Relaxed crystal structures

CaFeSiB3 (I4/mmm), relaxed in r2SCAN:
{"group": "I4/mmm", "cell": {"a": 4.053, "c": 18.418}, "sites": [["Ca", "4e", 0, 0, 0.3962], ["Fe", "4d", 0, 0.5, 0.25], ["Si", "4e", 0, 0, 0.1779], ["B", "4e", 0, 0, 0.0679], ["B", "8i", 0.2991, 0, 0]]}

LuMn2B2 (I4/mmm), relaxed in r2SCAN:
{"group": "I4/mmm", "cell": {"a": 3.529, "c": 9.393}, "sites": [["Lu", "2a", 0, 0, 0], ["Mn", "4d", 0, 0.5, 0.25], ["B", "4e", 0, 0, 0.4021]]}

Lu2Mn3FeB4 (P42/mcm), relaxed in r2SCAN:
{"group": "P4_2/mcm", "cell": {"a": 4.989, "c": 9.287}, "sites": [["Lu", "4i", 0.2505, 0.2505, 0], ["Fe", "2b", 0, 0, 0.25], ["Mn", "2d", 0.5, 0.5, 0.25], ["Mn", "4e", 0, 0.5, 0.25], ["B", "8o", 0.246, 0.246, 0.3987]]}

VMn2FeB (Cmcm), relaxed in r2SCAN:
{"group": "Cmcm", "cell": {"a": 3.017, "b": 25.392, "c": 2.974}, "sites": [["V", "4c", 0, 0.4523, 0.25], ["Mn", "4c", 0, 0.3385, 0.25], ["Mn", "4c", 0, 0.2194, 0.25], ["Fe", "4c", 0, 0.1052, 0.25], ["B", "4c", 0, 0.0185, 0.25]]}

V2Mn2FeB2 (Pmmn), relaxed in r2SCAN:
{"group": "Pmmn", "origin": 2, "cell": {"a": 3.028, "b": 2.965, "c": 16.668}, "sites": [["V", "2a", 0.25, 0.25, 0.0495], ["V", "2b", 0.25, 0.75, 0.1928], ["Mn", "2b", 0.25, 0.75, 0.3655], ["Mn", "2b", 0.25, 0.75, 0.5467], ["Fe", "2b", 0.25, 0.75, 0.7202], ["B", "2a", 0.25, 0.25, 0.9097], ["B", "2b", 0.25, 0.75, 0.8515]]}

Mo2Mn2FeB2 (Pmmn), relaxed in r2SCAN:
{"group": "Pmmn", "origin": 2, "cell": {"a": 3.123, "b": 3.061, "c": 16.922}, "sites": [["Mo", "2a", 0.25, 0.25, 0.0529], ["Mo", "2b", 0.25, 0.75, 0.1995], ["Mn", "2b", 0.25, 0.75, 0.3712], ["Mn", "2b", 0.25, 0.75, 0.5443], ["Fe", "2b", 0.25, 0.75, 0.7099], ["B", "2a", 0.25, 0.25, 0.9032], ["B", "2b", 0.25, 0.75, 0.8443]]}

MoMn2FeB (Cmcm), relaxed in r2SCAN:
{"group": "Cmcm", "cell": {"a": 3.11, "b": 25.372, "c": 3.053}, "sites": [["Mo", "4c", 0, 0.4511, 0.25], ["Mn", "4c", 0, 0.3359, 0.25], ["Mn", "4c", 0, 0.2204, 0.25], ["Fe", "4c", 0, 0.1094, 0.25], ["B", "4c", 0, 0.0195, 0.25]]}

Nb2Mn2FeB2 (Pmmn), relaxed in r2SCAN:
{"group": "Pmmn", "origin": 2, "cell": {"a": 3.242, "b": 3.108, "c": 17.12}, "sites": [["Nb", "2a", 0.25, 0.25, 0.054], ["Nb", "2b", 0.25, 0.75, 0.2062], ["Mn", "2b", 0.25, 0.75, 0.3728], ["Mn", "2b", 0.25, 0.75, 0.5442], ["Fe", "2b", 0.25, 0.75, 0.7074], ["B", "2a", 0.25, 0.25, 0.9002], ["B", "2b", 0.25, 0.75, 0.8433]]}

Nb3Mn10Fe2B4 (Immm), relaxed in r2SCAN:
{"group": "Immm", "cell": {"a": 3.225, "b": 3.078, "c": 49.118}, "sites": [["Nb", "2a", 0, 0, 0], ["Nb", "4j", 0.5, 0, 0.4454], ["Mn", "4j", 0.5, 0, 0.3875], ["Mn", "4j", 0.5, 0, 0.1415], ["Mn", "4j", 0.5, 0, 0.3279], ["Mn", "4j", 0.5, 0, 0.2029], ["Mn", "4j", 0.5, 0, 0.2658], ["Fe", "4j", 0.5, 0, 0.0846], ["B", "4j", 0.5, 0, 0.0374], ["B", "4i", 0, 0, 0.4813]]}

Nb3Mn6Fe2B4 (Immm), relaxed in r2SCAN:
{"group": "Immm", "cell": {"a": 3.228, "b": 3.087, "c": 36.668}, "sites": [["Nb", "2a", 0, 0, 0], ["Nb", "4j", 0.5, 0, 0.427], ["Mn", "4j", 0.5, 0, 0.3496], ["Mn", "4j", 0.5, 0, 0.1903], ["Mn", "4j", 0.5, 0, 0.2711], ["Fe", "4j", 0.5, 0, 0.1132], ["B", "4j", 0.5, 0, 0.0502], ["B", "4i", 0, 0, 0.4749]]}

Nb3Mn2FeB3 (Cmcm), relaxed in r2SCAN:
{"group": "Cmcm", "cell": {"a": 3.256, "b": 42.919, "c": 3.127}, "sites": [["Nb", "4c", 0, 0.4702, 0.25], ["Nb", "4c", 0, 0.0728, 0.25], ["Nb", "4c", 0, 0.8667, 0.25], ["Mn", "4c", 0, 0.8007, 0.25], ["Mn", "4c", 0, 0.7324, 0.25], ["Fe", "4c", 0, 0.6675, 0.25], ["B", "4c", 0, 0.0118, 0.25], ["B", "4c", 0, 0.4092, 0.25], ["B", "4c", 0, 0.6136, 0.25]]}

Nb3Mn2FeB3 (Cmcm), relaxed in r2SCAN:
{"group": "Cmcm", "cell": {"a": 3.16, "b": 43.017, "c": 3.212}, "sites": [["Nb", "4c", 0, 0.4699, 0.25], ["Nb", "4c", 0, 0.0728, 0.25], ["Nb", "4c", 0, 0.6336, 0.25], ["Mn", "4c", 0, 0.6994, 0.25], ["Mn", "4c", 0, 0.7676, 0.25], ["Fe", "4c", 0, 0.8325, 0.25], ["B", "4c", 0, 0.0118, 0.25], ["B", "4c", 0, 0.409, 0.25], ["B", "4c", 0, 0.8863, 0.25]]}

Nb2Mn4FeB2 (Pmmn), relaxed in r2SCAN:
{"group": "Pmmn", "origin": 2, "cell": {"a": 3.222, "b": 3.07, "c": 23.374}, "sites": [["Nb", "2a", 0.25, 0.25, 0.1708], ["Nb", "2b", 0.25, 0.75, 0.2836], ["Mn", "2a", 0.25, 0.25, 0.0344], ["Mn", "2a", 0.25, 0.25, 0.903], ["Mn", "2b", 0.25, 0.75, 0.4064], ["Mn", "2b", 0.25, 0.75, 0.5323], ["Fe", "2b", 0.25, 0.75, 0.652], ["B", "2a", 0.25, 0.25, 0.7933], ["B", "2b", 0.25, 0.75, 0.7538]]}

Nb3Mn2FeB4 (Pmmn), relaxed in r2SCAN:
{"group": "Pmmn", "origin": 2, "cell": {"a": 3.268, "b": 3.108, "c": 22.408}, "sites": [["Nb", "2a", 0.25, 0.25, 0.0412], ["Nb", "2b", 0.25, 0.75, 0.1583], ["Nb", "2a", 0.25, 0.25, 0.2771], ["Mn", "2a", 0.25, 0.25, 0.4033], ["Mn", "2a", 0.25, 0.25, 0.5336], ["Fe", "2a", 0.25, 0.25, 0.6574], ["B", "2a", 0.25, 0.25, 0.9251], ["B", "2a", 0.25, 0.25, 0.7599], ["B", "2b", 0.25, 0.75, 0.8824], ["B", "2b", 0.25, 0.75, 0.801]]}
